Relaxed structures from a DFT study of SiCl(CH3)2 adsorbed on Ir(111)

They can include metastable forms and reference structures, such as a clean host or a free molecule. Learned potentials proposed many of the starting structures, and made any amorphous part.

A slab (C2ClH6Ir96Si), relaxed in rev-vdW-DF2 with the first 64 atoms held:
106
Lattice="10.9144 0 0 -5.4572 9.4522 0 0 0 27.5" pbc="T T F"
Ir 1.364 0.788 6
Ir 4.093 0.788 6
Ir 6.822 0.788 6
Ir 9.55 0.788 6
Ir 0 3.151 6
Ir 2.729 3.151 6
Ir 5.457 3.151 6
Ir 8.186 3.151 6
Ir -1.364 5.514 6
Ir 1.364 5.514 6
Ir 4.093 5.514 6
Ir 6.822 5.514 6
Ir -2.729 7.877 6
Ir 0 7.877 6
Ir 2.729 7.877 6
Ir 5.457 7.877 6
Ir 0 0 8.228
Ir 2.729 0 8.228
Ir 5.457 0 8.228
Ir 8.186 0 8.228
Ir -1.364 2.363 8.228
Ir 1.364 2.363 8.228
Ir 4.093 2.363 8.228
Ir 6.822 2.363 8.228
Ir -2.729 4.726 8.228
Ir 0 4.726 8.228
Ir 2.729 4.726 8.228
Ir 5.457 4.726 8.228
Ir -4.093 7.089 8.228
Ir -1.364 7.089 8.228
Ir 1.364 7.089 8.228
Ir 4.093 7.089 8.228
Ir 0 1.575 10.456
Ir 2.729 1.575 10.456
Ir 5.457 1.575 10.456
Ir 8.186 1.575 10.456
Ir -1.364 3.938 10.456
Ir 1.364 3.938 10.456
Ir 4.093 3.938 10.456
Ir 6.822 3.938 10.456
Ir -2.729 6.301 10.456
Ir 0 6.301 10.456
Ir 2.729 6.301 10.456
Ir 5.457 6.301 10.456
Ir -4.093 8.665 10.456
Ir -1.364 8.665 10.456
Ir 1.364 8.665 10.456
Ir 4.093 8.665 10.456
Ir 1.364 0.788 12.684
Ir 4.093 0.788 12.684
Ir 6.822 0.788 12.684
Ir 9.55 0.788 12.684
Ir 0 3.151 12.684
Ir 2.729 3.151 12.684
Ir 5.457 3.151 12.684
Ir 8.186 3.151 12.684
Ir -1.364 5.514 12.684
Ir 1.364 5.514 12.684
Ir 4.093 5.514 12.684
Ir 6.822 5.514 12.684
Ir -2.729 7.877 12.684
Ir 0 7.877 12.684
Ir 2.729 7.877 12.684
Ir 5.457 7.877 12.684
Ir 8.194 0 14.895
Ir -1.36 2.375 14.927
Ir 1.366 2.362 14.899
Ir 4.098 2.358 14.897
Ir 6.832 2.367 14.9
Ir -2.719 4.729 14.923
Ir -0.01 4.72 14.919
Ir 2.732 4.724 14.897
Ir 5.467 4.726 14.895
Ir -4.083 7.083 14.901
Ir -1.369 7.075 14.906
Ir 1.362 7.082 14.899
Ir 4.103 7.086 14.902
Ir -5.449 9.446 14.906
Ir -2.723 9.443 14.898
Ir 0 9.443 14.903
Ir 0.027 1.548 17.079
Ir 2.743 1.569 17.082
Ir 5.469 1.565 17.084
Ir 8.187 1.551 17.076
Ir 1.4 3.929 17.077
Ir 4.104 3.929 17.078
Ir 6.802 3.915 17.074
Ir 0.038 6.312 17.071
Ir 2.744 6.295 17.081
Ir 5.457 6.295 17.076
Ir -4.08 8.661 17.082
Ir -1.348 8.669 17.078
Ir 1.381 8.657 17.082
Ir 4.103 8.657 17.083
Ir -1.341 3.914 17.154
Ir -2.721 6.306 17.202
Si -2.545 5.995 19.507
Cl -1.408 4.057 19.63
H 6.286 4.729 20.065
H -0.429 7.194 20.076
C 6.829 5.584 20.495
H 6.153 6.454 20.481
C -1.441 7.138 20.502
H -1.87 8.154 20.486
H 7.09 5.356 21.54
H -1.375 6.8 21.548

A slab (C2ClH6Ir96Si), relaxed in rev-vdW-DF2 with the first 64 atoms held:
106
Lattice="10.9144 0 0 -5.4572 9.4522 0 0 0 27.5" pbc="T T F"
Ir 1.364 0.788 6
Ir 4.093 0.788 6
Ir 6.822 0.788 6
Ir 9.55 0.788 6
Ir 0 3.151 6
Ir 2.729 3.151 6
Ir 5.457 3.151 6
Ir 8.186 3.151 6
Ir -1.364 5.514 6
Ir 1.364 5.514 6
Ir 4.093 5.514 6
Ir 6.822 5.514 6
Ir -2.729 7.877 6
Ir 0 7.877 6
Ir 2.729 7.877 6
Ir 5.457 7.877 6
Ir 0 0 8.228
Ir 2.729 0 8.228
Ir 5.457 0 8.228
Ir 8.186 0 8.228
Ir -1.364 2.363 8.228
Ir 1.364 2.363 8.228
Ir 4.093 2.363 8.228
Ir 6.822 2.363 8.228
Ir -2.729 4.726 8.228
Ir 0 4.726 8.228
Ir 2.729 4.726 8.228
Ir 5.457 4.726 8.228
Ir -4.093 7.089 8.228
Ir -1.364 7.089 8.228
Ir 1.364 7.089 8.228
Ir 4.093 7.089 8.228
Ir 0 1.575 10.456
Ir 2.729 1.575 10.456
Ir 5.457 1.575 10.456
Ir 8.186 1.575 10.456
Ir -1.364 3.938 10.456
Ir 1.364 3.938 10.456
Ir 4.093 3.938 10.456
Ir 6.822 3.938 10.456
Ir -2.729 6.301 10.456
Ir 0 6.301 10.456
Ir 2.729 6.301 10.456
Ir 5.457 6.301 10.456
Ir -4.093 8.665 10.456
Ir -1.364 8.665 10.456
Ir 1.364 8.665 10.456
Ir 4.093 8.665 10.456
Ir 1.364 0.788 12.684
Ir 4.093 0.788 12.684
Ir 6.822 0.788 12.684
Ir 9.55 0.788 12.684
Ir 0 3.151 12.684
Ir 2.729 3.151 12.684
Ir 5.457 3.151 12.684
Ir 8.186 3.151 12.684
Ir -1.364 5.514 12.684
Ir 1.364 5.514 12.684
Ir 4.093 5.514 12.684
Ir 6.822 5.514 12.684
Ir -2.729 7.877 12.684
Ir 0 7.877 12.684
Ir 2.729 7.877 12.684
Ir 5.457 7.877 12.684
Ir -1.362 2.358 14.899
Ir 1.37 2.36 14.9
Ir 4.099 2.358 14.9
Ir 6.823 2.357 14.901
Ir -2.724 4.724 14.902
Ir 0.006 4.727 14.899
Ir 2.732 4.724 14.9
Ir 5.462 4.723 14.899
Ir -4.088 7.086 14.899
Ir -1.358 7.091 14.901
Ir 1.369 7.096 14.915
Ir 4.096 7.088 14.9
Ir -5.454 9.45 14.9
Ir -2.722 9.45 14.9
Ir 0.007 9.448 14.92
Ir 2.725 9.445 14.915
Ir 0.012 1.57 17.082
Ir 2.732 1.574 17.082
Ir 5.465 1.59 17.091
Ir 8.208 1.583 17.079
Ir -1.35 3.93 17.085
Ir 1.375 3.931 17.082
Ir 4.105 3.934 17.081
Ir 6.836 3.936 17.082
Ir -2.72 6.29 17.082
Ir 0.005 6.279 17.079
Ir 2.75 6.279 17.078
Ir 5.471 6.294 17.085
Ir 1.39 8.65 17.141
Ir -4.083 8.656 17.081
Ir -1.373 8.65 17.091
Ir 4.123 8.657 17.078
H 5.375 1.654 19.366
H -1.476 8.699 19.367
Cl 1.666 8.49 19.811
C 5.571 1.704 20.484
C -1.421 8.504 20.485
H 6.522 2.232 20.626
H -1.405 7.417 20.626
H 4.746 2.269 20.942
H -2.322 8.938 20.943
Si 0.149 9.366 20.98
